Relaxed point defects in YSi (Cmcm)

Each is one defect in a periodic cell, named by the atoms that it adds and removes. Nearby atoms may have rearranged, and its site needn't be the most stable one. Unless it was free, the lattice is the bulk crystal's, which may come from another functional.

One interstitial C atom (CSi32Y32), relaxed in r2SCAN with the lattice free:
65
Lattice="8.5931 0 7.6689 0 -10.5898 -7.6689 17.1862 -21.1797 -15.3377" pbc="T T T"
Si 19.336 -30.904 -20.384
Y 15.006 -27.969 -20.125
Si 17.194 -27.291 -18.258
Si 23.586 -30.99 -16.346
Y 19.336 -27.985 -16.308
Si 17.197 -25.693 -16.322
Y 12.881 -22.678 -16.307
Y 17.202 -22.652 -16.303
Si 21.47 -27.277 -14.389
Y 19.336 -25.03 -14.389
Si 15.017 -21.981 -14.389
Si 21.475 -25.693 -12.455
Y 17.202 -22.652 -12.475
Y 21.47 -22.652 -12.475
Si 10.743 -20.408 -12.459
Y 6.48 -17.379 -12.456
Y 10.743 -17.395 -12.47
Si 14.993 -20.4 -12.432
Y 23.633 -24.99 -10.554
Y 17.241 -19.712 -10.615
Si 19.336 -22.026 -10.524
Y 12.838 -19.712 -10.494
Si 8.601 -16.701 -10.52
Si 12.885 -16.701 -10.52
Si 15.086 -20.4 -8.677
Y 15.073 -17.379 -8.653
Si 19.336 -20.408 -8.65
Si 8.576 -15.08 -8.638
Si 12.91 -15.08 -8.638
Y 4.284 -12.063 -8.634
Y 8.605 -12.088 -8.638
Y 10.743 -17.428 -8.471
Y 17.199 -19.699 -6.72
Y 21.473 -19.699 -6.72
Si 17.202 -16.688 -6.72
Si 12.985 -16.599 -6.72
Y 10.743 -14.413 -6.72
Y 15.072 -14.382 -6.72
Si 6.469 -11.392 -6.72
Si 10.743 -11.398 -6.72
Si 12.91 -15.08 -4.802
Si 17.197 -15.103 -4.787
Y 8.605 -12.088 -4.802
Y 12.881 -12.088 -4.802
Si 6.493 -9.81 -4.763
Y 15.039 -14.4 -2.886
Y 19.336 -14.434 -2.863
Si 10.743 -11.437 -2.916
Si 15.039 -11.412 -2.886
Y 4.245 -9.122 -2.946
Si 4.291 -6.112 -2.92
Y 8.648 -9.122 -2.825
Y 6.413 -6.789 -0.984
Si 4.288 -4.514 -0.985
Si 10.743 -9.724 -0.725
Y 8.444 -9.073 0.949
Y 13.042 -9.073 0.949
C 10.743 -8.585 0.949
Si 8.501 -6.009 0.949
Y 6.414 -3.792 0.949
Si 2.15 -0.957 0.949
Y 10.743 -6.839 2.7
Si 8.576 -4.49 2.867
Y 10.743 -3.844 4.761
Si 6.446 -0.822 4.783
